Relaxed structures: I4/mcm CuAl2(101) on P42/mnm Bi2MgO6(100)

4 cells of CuAl2(101) on 2 of Bi2MgO6(100), with [1-1-1] along [010]; the film is strained by +3.4% and −0.9% in the plane and −1.2% along its normal. The learned potential PET-MAD placed the film on the substrate, for up to three pairs of terminations. DFT then relaxed up to 6 Å on each side of the interface, with the rest of the substrate held and the rest of the film rigid, and the same atoms of each slab alone.

The interface (56 Al, 40 Bi, 28 Cu, 20 Mg and 120 O atoms), relaxed in r2SCAN+rVV10:
264
Lattice="4.826 0 0 0 19.5272 0 0 0 50.4" pbc="T T F"
O 3.228 0.003 6.535
O 3.228 9.766 6.535
O 3.101 3.218 6.563
O 3.107 6.549 6.564
O 3.101 12.982 6.563
O 3.107 16.313 6.564
Bi 2.489 1.655 7.614
Mg 2.482 4.885 7.598
Bi 2.491 8.113 7.614
Bi 2.489 11.419 7.614
Mg 2.482 14.648 7.598
Bi 2.491 17.876 7.614
O 1.325 0 8.388
O 1.325 9.763 8.388
O 1.348 3.26 8.468
O 1.346 6.506 8.465
O 1.348 13.024 8.468
O 1.346 16.27 8.465
O 3.821 4.882 9.113
O 3.821 14.645 9.113
O 3.851 1.59 9.155
O 3.849 8.175 9.157
O 3.851 11.354 9.155
O 3.849 17.939 9.157
Mg 0.003 0 10.048
Bi 4.823 3.255 10.049
Bi 4.823 6.511 10.047
Mg 0.003 9.764 10.048
Bi 4.823 13.018 10.049
Bi 4.823 16.275 10.047
O 0.953 1.609 10.94
O 0.952 8.155 10.941
O 0.953 11.372 10.94
O 0.952 17.919 10.941
O 0.958 4.883 10.985
O 0.958 14.647 10.985
O 3.371 0 11.517
O 3.345 3.265 11.528
O 3.345 6.498 11.528
O 3.371 9.764 11.517
O 3.345 13.028 11.528
O 3.345 16.261 11.528
Bi 2.413 1.628 12.459
Mg 2.413 4.882 12.459
Bi 2.413 8.135 12.459
Bi 2.413 11.392 12.459
Mg 2.413 14.645 12.459
Bi 2.413 17.899 12.459
O 1.458 0 13.414
O 1.486 3.273 13.386
O 1.486 6.491 13.386
O 1.458 9.764 13.414
O 1.486 13.036 13.386
O 1.486 16.255 13.386
O 3.899 1.609 13.945
O 3.871 4.882 13.917
O 3.899 8.155 13.945
O 3.899 11.373 13.945
O 3.871 14.645 13.917
O 3.899 17.918 13.945
Mg 0 0 14.872
Bi 0 3.253 14.872
Bi 0 6.51 14.872
Mg 0 9.764 14.872
Bi 0 13.017 14.872
Bi 0 16.274 14.872
O 0.927 1.609 15.799
O 0.955 4.882 15.827
O 0.927 8.155 15.799
O 0.927 11.373 15.799
O 0.955 14.645 15.827
O 0.927 17.918 15.799
O 3.368 0 16.33
O 3.368 9.764 16.33
O 3.34 3.273 16.358
O 3.34 6.491 16.358
O 3.34 13.036 16.358
O 3.34 16.255 16.358
Bi 2.413 1.628 17.285
Mg 2.413 4.882 17.285
Bi 2.413 8.135 17.285
Bi 2.413 11.392 17.285
Mg 2.413 14.645 17.285
Bi 2.413 17.899 17.285
O 1.458 0 18.24
O 1.486 3.273 18.212
O 1.486 6.491 18.212
O 1.458 9.764 18.24
O 1.486 13.036 18.212
O 1.486 16.255 18.212
O 3.871 4.882 18.743
O 3.871 14.645 18.743
O 3.899 1.609 18.771
O 3.899 8.155 18.771
O 3.899 11.373 18.771
O 3.899 17.918 18.771
Mg 0 0 19.698
Bi 0 3.253 19.698
Bi 0 6.51 19.698
Mg 0 9.764 19.698
Bi 0 13.017 19.698
Bi 0 16.274 19.698
O 0.927 1.609 20.625
O 0.927 8.155 20.625
O 0.927 11.373 20.625
O 0.927 17.918 20.625
O 0.955 4.882 20.653
O 0.955 14.645 20.653
O 3.368 0 21.156
O 3.34 3.273 21.184
O 3.34 6.491 21.184
O 3.368 9.764 21.156
O 3.34 13.036 21.184
O 3.34 16.255 21.184
Bi 2.413 1.628 22.111
Mg 2.413 4.882 22.111
Bi 2.413 8.135 22.111
Bi 2.413 11.392 22.111
Mg 2.413 14.645 22.111
Bi 2.413 17.899 22.111
O 1.486 3.273 23.038
O 1.486 6.491 23.038
O 1.486 13.036 23.038
O 1.486 16.255 23.038
O 1.458 0 23.066
O 1.458 9.764 23.066
O 3.899 1.609 23.597
O 3.871 4.882 23.569
O 3.899 8.155 23.597
O 3.899 11.373 23.597
O 3.871 14.645 23.569
O 3.899 17.918 23.597
Mg 0 0 24.524
Bi 0 3.253 24.524
Bi 0 6.51 24.524
Mg 0 9.764 24.524
Bi 0 13.017 24.524
Bi 0 16.274 24.524
O 0.906 1.604 25.514
O 0.971 4.871 25.491
O 0.953 8.173 25.457
O 0.919 11.37 25.498
O 0.947 14.649 25.522
O 0.893 17.933 25.5
O 3.401 3.285 26.11
O 3.465 6.479 26.115
O 3.49 9.78 26.127
O 3.405 13.054 26.121
O 3.382 16.239 26.103
O 3.47 0.006 26.19
Mg 2.445 4.878 26.943
Bi 2.45 8.127 26.883
Bi 2.408 11.421 26.944
Bi 2.382 17.868 26.933
Bi 2.394 1.671 26.959
Mg 2.397 14.641 26.982
O 1.489 6.48 27.757
O 1.473 3.316 27.988
O 1.511 9.739 27.987
O 1.458 13.027 27.983
O 1.446 16.246 27.974
O 1.5 0.003 28.053
O 3.761 1.698 28.638
O 3.762 8.12 28.609
O 3.75 17.858 28.601
O 3.851 4.902 28.716
O 3.785 11.381 28.652
O 3.743 14.63 28.668
Mg 4.604 0.006 28.953
Mg 4.719 9.742 29.055
Bi 0.156 6.577 29.328
Bi 4.789 16.292 29.437
Bi 0.054 3.238 29.499
Bi 4.816 12.99 29.458
O 0.459 9.588 31.028
O 4.719 19.501 30.977
O 1.299 4.964 31.41
O 1.224 14.524 31.745
O 1.673 17.216 31.748
O 3.994 7.081 31.792
Al 1.496 10.673 32.069
Al 1.068 18.797 32.13
Al 3.781 0.945 32.161
Al 4.311 8.764 32.313
Al 2.451 15.707 32.275
Cu 3.835 11.32 32.447
Al 2.325 3.916 32.528
Al 0.009 5.601 32.467
Cu 4.785 16.042 32.487
Cu 1.589 1.601 32.739
Cu 2.462 6.449 32.82
Al 0.465 13.309 32.865
Al 0.017 3.027 33.999
Cu 2.717 9.95 34.198
Al 2.721 12.62 34.153
Cu 0.227 0.284 34.291
Al 1.155 7.867 34.261
Cu 3.765 14.949 34.347
Al 4.181 17.503 34.271
Cu 1.335 5.264 34.525
Al 0.289 10.733 34.63
Al 2.626 0.962 34.898
Al 3.72 5.891 35.003
Al 1.357 15.62 34.961
Al 0.249 13.181 35.844
Al 2.599 3.474 35.896
Al 3.862 8.48 35.937
Al 1.478 18.164 35.943
Cu 0.202 4.138 36.274
Cu 1.489 9.149 36.285
Cu 2.683 13.934 36.301
Cu 3.884 18.859 36.281
Al 0.278 1.598 36.531
Al 2.714 11.334 36.571
Al 3.872 16.203 36.635
Al 1.474 6.498 36.679
Al 2.62 0.931 37.794
Al 3.827 5.813 37.794
Al 0.207 10.695 37.794
Al 1.414 15.576 37.794
Cu 3.87 3.211 38.118
Cu 0.251 8.093 38.118
Cu 1.457 12.975 38.118
Cu 2.664 17.857 38.118
Al 1.462 3.935 38.497
Al 2.668 8.816 38.497
Al 3.875 13.698 38.497
Al 0.256 18.58 38.497
Al 0.277 1.54 39.586
Al 1.483 6.422 39.586
Al 2.69 11.304 39.586
Al 3.896 16.186 39.586
Cu 2.692 2.218 39.954
Cu 3.899 7.1 39.954
Cu 0.279 11.982 39.954
Cu 1.486 16.863 39.954
Al 3.95 4.517 40.287
Al 0.331 9.399 40.287
Al 1.537 14.28 40.287
Al 2.744 19.162 40.287
Al 1.482 3.831 41.458
Al 2.688 8.713 41.458
Al 3.895 13.595 41.458
Al 0.275 18.477 41.458
Cu 1.465 1.223 41.798
Cu 2.672 6.105 41.798
Cu 3.878 10.986 41.798
Cu 0.259 15.868 41.798
Al 3.856 1.851 42.176
Al 0.236 6.732 42.176
Al 1.443 11.614 42.176
Al 2.649 16.496 42.176
Al 3.851 4.399 43.238
Al 0.231 9.28 43.238
Al 1.438 14.162 43.238
Al 2.644 19.044 43.238
Cu 0.241 0.162 43.695
Cu 1.447 5.044 43.695
Cu 2.654 9.926 43.695
Cu 3.86 14.807 43.695
Al 1.043 2.596 43.9
Al 2.25 7.478 43.9
Al 3.456 12.36 43.9
Al 4.663 17.242 43.9

The strained slab of I4/mcm CuAl2(101) alone (56 Al and 28 Cu atoms), relaxed in r2SCAN+rVV10:
84
Lattice="4.826 0 0 0 19.5272 0 0 0 25.6" pbc="T T F"
Al 3.818 0.703 7.01
Al 0.198 5.587 7.011
Al 1.404 10.467 7.01
Al 2.611 15.348 7.01
Cu 1.383 0.562 7.284
Cu 2.589 5.444 7.284
Cu 3.795 10.325 7.284
Cu 0.176 15.207 7.284
Al 1.411 3.14 7.647
Al 2.617 8.02 7.647
Al 3.824 12.902 7.647
Al 0.204 17.784 7.647
Al 3.851 3.829 8.783
Al 0.231 8.71 8.784
Al 1.437 13.592 8.784
Al 2.644 18.474 8.784
Cu 2.673 1.562 9.128
Cu 3.879 6.444 9.129
Cu 0.26 11.325 9.128
Cu 1.466 16.207 9.128
Al 0.267 0.886 9.509
Al 1.474 5.768 9.51
Al 2.68 10.65 9.509
Al 3.886 15.532 9.509
Al 1.444 3.256 10.589
Al 2.651 8.138 10.589
Al 3.857 13.02 10.589
Al 0.238 17.902 10.589
Cu 3.85 2.568 10.974
Cu 0.231 7.449 10.974
Cu 1.437 12.331 10.974
Cu 2.643 17.213 10.974
Al 2.611 0.281 11.284
Al 3.818 5.162 11.285
Al 0.198 10.044 11.285
Al 1.405 14.926 11.284
Al 0.273 0.94 12.464
Al 1.48 5.822 12.464
Al 2.686 10.704 12.464
Al 3.893 15.585 12.464
Cu 0.23 3.542 12.788
Cu 1.436 8.424 12.788
Cu 2.643 13.305 12.788
Cu 3.849 18.187 12.788
Al 2.638 2.818 13.167
Al 3.844 7.7 13.167
Al 0.225 12.582 13.167
Al 1.431 17.464 13.167
Al 2.617 0.331 14.256
Al 3.823 5.212 14.256
Al 0.204 10.094 14.256
Al 1.41 14.976 14.256
Cu 1.407 4.535 14.623
Cu 2.614 9.417 14.623
Cu 3.821 14.299 14.623
Cu 0.201 19.18 14.623
Al 0.15 2.236 14.957
Al 1.356 7.118 14.957
Al 2.563 12 14.957
Al 3.769 16.881 14.957
Al 2.618 2.922 16.127
Al 3.825 7.803 16.127
Al 0.205 12.685 16.127
Al 1.412 17.567 16.127
Cu 1.428 0.648 16.467
Cu 2.635 5.53 16.467
Cu 3.841 10.412 16.467
Cu 0.222 15.294 16.467
Al 3.864 0.02 16.845
Al 0.244 4.902 16.845
Al 1.451 9.784 16.845
Al 2.657 14.666 16.845
Al 0.249 2.354 17.908
Al 1.456 7.236 17.908
Al 2.662 12.118 17.908
Al 3.869 17 17.908
Cu 2.652 1.709 18.364
Cu 3.859 6.591 18.364
Cu 0.239 11.473 18.364
Cu 1.446 16.354 18.364
Al 3.057 4.156 18.57
Al 4.263 9.038 18.57
Al 0.644 13.92 18.57
Al 1.85 18.802 18.57

The interface (56 Al, 40 Bi, 28 Cu, 20 Mg and 120 O atoms), relaxed in r2SCAN+rVV10:
264
Lattice="4.826 0 0 0 19.5272 0 0 0 51.2" pbc="T T F"
O 0.417 8.367 6.734
O 0.417 18.13 6.734
O 4.295 9.166 7.095
O 4.295 18.929 7.095
O 2.982 6.194 7.297
O 2.982 15.957 7.297
Bi 2.434 7.954 8.157
Bi 2.434 17.717 8.157
Bi 2.457 1.627 8.279
Bi 2.457 11.391 8.279
Mg 2.328 4.993 8.688
Mg 2.328 14.757 8.688
O 1.436 3.274 9.071
O 1.436 13.038 9.071
O 1.54 -0.002 9.152
O 1.54 9.762 9.152
O 1.403 6.548 9.338
O 1.403 16.312 9.338
O 3.96 1.64 9.721
O 3.859 8.112 9.75
O 3.96 11.404 9.721
O 3.859 17.876 9.75
O 3.925 4.832 9.785
O 3.925 14.595 9.785
Mg 0.007 9.736 10.675
Mg 0.007 19.5 10.675
Bi 0.037 3.242 10.772
Bi 4.788 6.547 10.789
Bi 0.037 13.006 10.772
Bi 4.788 16.311 10.789
O 0.978 1.598 11.595
O 0.997 4.881 11.644
O 0.978 11.362 11.595
O 0.997 14.644 11.644
O 0.891 8.175 11.704
O 0.891 17.939 11.704
O 3.352 0.003 12.174
O 3.339 3.256 12.198
O 3.304 6.475 12.222
O 3.352 9.767 12.174
O 3.339 13.02 12.198
O 3.304 16.239 12.222
Bi 2.413 1.628 13.167
Mg 2.413 4.882 13.167
Bi 2.413 8.135 13.167
Bi 2.413 11.392 13.167
Mg 2.413 14.645 13.167
Bi 2.413 17.899 13.167
O 1.458 0 14.122
O 1.486 3.273 14.094
O 1.486 6.491 14.094
O 1.458 9.764 14.122
O 1.486 13.036 14.094
O 1.486 16.255 14.094
O 3.871 4.882 14.625
O 3.871 14.645 14.625
O 3.899 1.609 14.653
O 3.899 8.155 14.653
O 3.899 11.373 14.653
O 3.899 17.918 14.653
Mg 0 0 15.58
Bi 0 3.253 15.58
Bi 0 6.51 15.58
Mg 0 9.764 15.58
Bi 0 13.017 15.58
Bi 0 16.274 15.58
O 0.927 1.609 16.507
O 0.955 4.882 16.535
O 0.927 8.155 16.507
O 0.927 11.373 16.507
O 0.955 14.645 16.535
O 0.927 17.918 16.507
O 3.368 0 17.038
O 3.368 9.764 17.038
O 3.34 3.273 17.066
O 3.34 6.491 17.066
O 3.34 13.036 17.066
O 3.34 16.255 17.066
Bi 2.413 1.628 17.993
Mg 2.413 4.882 17.993
Bi 2.413 8.135 17.993
Bi 2.413 11.392 17.993
Mg 2.413 14.645 17.993
Bi 2.413 17.899 17.993
O 1.458 0 18.948
O 1.486 3.273 18.92
O 1.486 6.491 18.92
O 1.458 9.764 18.948
O 1.486 13.036 18.92
O 1.486 16.255 18.92
O 3.899 1.609 19.479
O 3.871 4.882 19.451
O 3.899 8.155 19.479
O 3.899 11.373 19.479
O 3.871 14.645 19.451
O 3.899 17.918 19.479
Mg 0 0 20.406
Bi 0 3.253 20.406
Bi 0 6.51 20.406
Mg 0 9.764 20.406
Bi 0 13.017 20.406
Bi 0 16.274 20.406
O 0.927 1.609 21.333
O 0.927 8.155 21.333
O 0.927 11.373 21.333
O 0.927 17.918 21.333
O 0.955 4.882 21.361
O 0.955 14.645 21.361
O 3.368 0 21.864
O 3.34 3.273 21.892
O 3.34 6.491 21.892
O 3.368 9.764 21.864
O 3.34 13.036 21.892
O 3.34 16.255 21.892
Bi 2.413 1.628 22.819
Mg 2.413 4.882 22.819
Bi 2.413 8.135 22.819
Bi 2.413 11.392 22.819
Mg 2.413 14.645 22.819
Bi 2.413 17.899 22.819
O 1.486 3.273 23.746
O 1.486 6.491 23.746
O 1.486 13.036 23.746
O 1.486 16.255 23.746
O 1.458 0 23.774
O 1.458 9.764 23.774
O 3.899 1.609 24.305
O 3.871 4.882 24.277
O 3.899 8.155 24.305
O 3.899 11.373 24.305
O 3.871 14.645 24.277
O 3.899 17.918 24.305
Mg 0 0 25.232
Bi 0 3.253 25.232
Bi 0 6.51 25.232
Mg 0 9.764 25.232
Bi 0 13.017 25.232
Bi 0 16.274 25.232
O 0.907 1.607 26.218
O 0.955 4.887 26.217
O 0.912 8.166 26.192
O 0.914 11.364 26.189
O 0.953 14.638 26.217
O 0.909 17.921 26.218
O 3.402 3.292 26.802
O 3.421 6.498 26.816
O 3.464 9.797 26.818
O 3.376 13.05 26.781
O 3.416 16.23 26.828
O 3.463 19.522 26.861
Mg 2.424 4.898 27.638
Bi 2.421 8.146 27.605
Bi 2.396 11.436 27.625
Bi 2.415 1.651 27.652
Mg 2.405 14.628 27.679
Bi 2.411 17.864 27.668
O 1.504 6.519 28.638
O 1.425 13.009 28.639
O 1.524 3.327 28.664
O 1.499 9.777 28.664
O 1.488 16.222 28.679
O 1.554 0.011 28.819
O 3.897 1.667 29.273
O 3.818 4.925 29.274
O 3.771 8.182 29.349
O 3.76 11.41 29.269
O 3.748 14.554 29.331
O 3.828 17.856 29.411
Mg 4.723 9.82 29.747
Mg 4.696 0 29.83
Bi 0.034 3.29 30.079
Bi 0.01 6.574 30.071
Bi 4.813 16.188 30.116
Bi 0 12.925 30.173
O 0.459 10.355 31.545
O 4.73 0.137 31.957
O 2.494 2.042 32.041
O 2.708 12.215 32.316
Al 1.672 10.838 32.676
Al 3.964 1.497 32.867
Al 2.445 16.782 32.944
Cu 4.824 15.864 32.973
Cu 1.686 0.408 33.119
Al 1.827 3.309 33.106
Al 0.377 6.4 33.13
Cu 4.02 9.998 33.074
O 0.278 13.835 33.144
O 0.084 3.011 33.219
Cu 2.679 5.563 33.219
Al 4.77 18.253 33.218
Al 2.667 8.031 33.549
Al 3.773 12.761 33.576
Al 3.993 3.83 34.64
Al 1.314 13.77 34.635
Al 0.346 8.647 34.831
Al 2.614 18.557 34.888
Cu 0.325 11.206 34.954
Cu 2.68 1.546 35.052
Cu 3.872 6.359 35.148
Cu 1.285 16.237 35.083
Al 2.723 10.497 35.318
Al 3.683 15.526 35.327
Al 0.273 0.778 35.437
Al 1.502 5.645 35.533
Al 3.832 12.976 36.439
Al 1.457 3.172 36.53
Al 2.641 8.086 36.539
Al 0.151 17.855 36.563
Cu 1.419 12.265 36.834
Cu 3.873 2.513 36.873
Cu 0.215 7.35 36.946
Cu 2.565 17.139 36.928
Al 0.182 10.004 37.221
Al 1.323 14.863 37.215
Al 2.603 0.272 37.268
Al 3.792 5.056 37.252
Al 0.239 0.857 38.406
Al 1.445 5.739 38.406
Al 2.652 10.621 38.406
Al 3.858 15.503 38.406
Cu 0.195 3.459 38.73
Cu 1.402 8.341 38.73
Cu 2.608 13.223 38.73
Cu 3.815 18.105 38.73
Al 2.603 2.736 39.109
Al 3.81 7.618 39.109
Al 0.191 12.499 39.109
Al 1.397 17.381 39.109
Al 2.582 0.248 40.198
Al 3.789 5.13 40.198
Al 0.169 10.012 40.198
Al 1.376 14.894 40.198
Cu 1.373 4.453 40.566
Cu 2.58 9.334 40.566
Cu 3.786 14.216 40.566
Cu 0.167 19.098 40.566
Al 0.115 2.154 40.899
Al 1.322 7.035 40.899
Al 2.528 11.917 40.899
Al 3.735 16.799 40.899
Al 2.584 2.839 42.07
Al 3.79 7.721 42.07
Al 0.171 12.603 42.07
Al 1.377 17.485 42.07
Cu 1.394 0.566 42.41
Cu 2.6 5.448 42.41
Cu 3.807 10.329 42.41
Cu 0.187 15.211 42.41
Al 0.21 4.82 42.788
Al 1.416 9.702 42.788
Al 2.623 14.584 42.788
Al 3.829 19.465 42.788
Al 0.215 2.272 43.85
Al 1.421 7.154 43.85
Al 2.628 12.035 43.85
Al 3.834 16.917 43.85
Cu 2.618 1.627 44.307
Cu 3.825 6.508 44.307
Cu 0.205 11.39 44.307
Cu 1.412 16.272 44.307
Al 3.022 4.074 44.512
Al 4.229 8.956 44.512
Al 0.609 13.838 44.512
Al 1.816 18.719 44.512
